Relaxed structures: GaAs0.1875Sb0.8125/AlAs on In0.625Ga0.375As0.4375P0.5625(110)

Each layer is strained to the substrate's lattice, and an alloy is one quasirandom cell.

Bulk GaAs0.1875Sb0.8125, strained in its (110) plane (3 As, 16 Ga and 13 Sb atoms), relaxed in r2SCAN+rVV10:
32
Lattice="8.2123 0 0 0 11.614 0 0 0 8.725" pbc="T T T"
Ga 4.112 0.002 1.101
As 2.005 4.337 1.131
Sb 6.179 4.328 1.12
Ga 4.001 5.732 1.111
Sb 2.018 10.135 1.122
Sb 6.201 10.127 1.124
Ga 0 0.113 1.198
Ga 0.076 5.832 1.188
Ga 1.974 2.936 3.178
Sb 4.095 1.445 3.252
As 0.026 1.468 3.253
Ga 6.253 2.856 3.267
As 0.021 7.209 3.252
Sb 4.093 7.2 3.261
Ga 6.256 8.631 3.258
Ga 1.965 8.659 3.269
Ga 0.019 0.136 5.341
Ga 0.015 5.91 5.344
Ga 4.093 0.031 5.438
Sb 2.021 4.308 5.434
Sb 6.197 4.33 5.418
Ga 4.098 5.81 5.447
Sb 2.019 10.134 5.417
Sb 6.197 10.139 5.418
Sb 0.015 1.428 7.649
Ga 6.183 2.96 7.633
Sb 0.017 7.184 7.643
Ga 6.188 8.74 7.644
Ga 2.023 8.769 7.632
Sb 4.085 1.459 7.651
Ga 2.018 3.032 7.75
Sb 4.088 7.216 7.655

Bulk AlAs, strained in its (110) plane (AlAs), relaxed in r2SCAN+rVV10:
{"group": "Imm2", "cell": {"a": 3.952, "b": 4.106, "c": 5.807}, "sites": [["Al", "2a", 0, 0, 0.2524], ["As", "2b", 0, 0.5, 0.4976]]}

A superlattice of the two layers (32 Al, 38 As, 32 Ga and 26 Sb atoms), relaxed in r2SCAN:
128
Lattice="8.2123 0 0 0 11.614 0 0 0 33.2596" pbc="T T T"
Ga 4.109 0.054 1.032
Ga 4.007 5.779 1.043
Ga 0 0.179 1.125
Sb 6.186 4.348 1.089
As 2.006 4.357 1.09
Ga 0.076 5.891 1.12
Sb 2.012 10.16 1.082
Sb 6.203 10.156 1.092
As 0.025 1.51 3.208
Sb 4.095 1.48 3.208
Ga 1.977 2.988 3.159
Sb 4.091 7.24 3.212
As 0.022 7.254 3.207
Ga 6.254 8.687 3.244
Ga 6.252 2.908 3.257
Ga 1.966 8.717 3.252
Ga 0.017 0.18 5.303
Ga 0.012 5.955 5.304
Ga 4.091 0.077 5.405
Sb 2.018 4.352 5.413
Sb 6.194 4.374 5.41
Ga 4.095 5.858 5.41
Sb 2.017 10.177 5.408
Sb 6.195 10.182 5.407
Sb 0.012 1.467 7.617
Sb 4.083 1.502 7.621
Ga 6.183 3.004 7.627
Sb 0.017 7.226 7.61
Sb 4.087 7.264 7.623
Ga 2.02 8.816 7.629
Ga 6.19 8.784 7.631
Ga 2.014 3.073 7.726
Ga 4.11 0.046 9.799
As 2.006 4.383 9.826
Sb 6.176 4.37 9.844
Ga 4 5.779 9.803
Sb 6.197 10.167 9.839
Ga 8.209 0.154 9.894
Ga 0.075 5.874 9.882
Sb 2.017 10.176 9.851
As 0.026 1.52 11.939
Ga 1.974 2.991 11.876
As 0.021 7.251 11.945
Sb 4.091 1.492 11.95
Ga 6.251 2.907 12.004
Sb 4.089 7.236 11.962
Ga 1.964 8.704 12.01
Ga 6.252 8.666 11.974
Ga 0.01 0.191 14.018
Ga 0.007 5.979 14.046
Ga 4.096 0.06 14.119
Sb 2.011 4.357 14.135
Ga 4.101 5.851 14.15
Sb 6.203 10.179 14.128
Sb 6.204 4.368 14.177
Sb 2.007 10.173 14.174
Sb 4.109 1.445 16.346
Sb 8.209 1.427 16.339
Sb 8.21 7.251 16.343
Ga 2.038 3.007 16.403
Ga 6.174 3.014 16.425
Sb 4.109 7.27 16.351
Ga 2.037 8.829 16.431
Ga 6.175 8.843 16.404
As 2.059 4.342 18.472
As 6.155 4.341 18.489
Al 4.109 5.73 18.51
Al 8.211 5.711 18.504
As 6.156 10.148 18.486
As 2.059 10.151 18.496
Al 0 11.516 18.509
Al 4.108 11.535 18.514
As 0.001 1.43 20.442
Al 2.055 2.838 20.429
Al 6.159 2.836 20.436
As 0.001 7.232 20.443
Al 2.055 8.64 20.437
Al 6.159 8.64 20.434
As 4.107 1.43 20.455
As 4.107 7.233 20.457
As 2.053 4.327 22.406
As 6.161 4.328 22.405
Al 4.107 5.748 22.423
Al 0.001 5.75 22.418
As 2.053 10.135 22.405
As 6.161 10.136 22.405
Al 0.002 11.56 22.417
Al 4.107 11.557 22.422
As 0.001 1.427 24.394
As 4.107 1.428 24.393
Al 2.053 2.852 24.39
Al 6.161 2.85 24.381
As 0.002 7.232 24.393
As 4.107 7.232 24.393
Al 2.053 8.656 24.38
Al 6.161 8.656 24.383
As 2.053 10.138 26.35
As 2.053 4.328 26.373
As 6.161 4.33 26.352
Al 0.001 5.755 26.373
Al 4.107 5.753 26.369
As 6.161 10.139 26.356
Al 0.001 11.562 26.372
Al 4.107 11.56 26.366
As 4.109 1.422 28.344
Al 2.054 2.84 28.349
Al 6.16 2.845 28.32
As 4.109 7.24 28.341
Al 2.054 8.657 28.319
Al 6.16 8.666 28.334
As 8.211 1.419 28.359
As 8.211 7.237 28.353
As 2.058 4.332 30.317
As 6.155 4.334 30.278
Al 0.004 5.729 30.319
Al 4.104 5.746 30.308
As 2.058 10.141 30.283
As 6.155 10.14 30.317
Al 0.008 11.55 30.344
Al 4.098 11.566 30.33
Al 6.167 2.814 32.208
Al 2.045 8.611 32.203
Al 6.17 8.585 32.234
As 0.02 1.469 32.289
As 4.084 1.47 32.281
Al 2.041 2.904 32.326
As 0.018 7.209 32.286
As 4.089 7.212 32.284
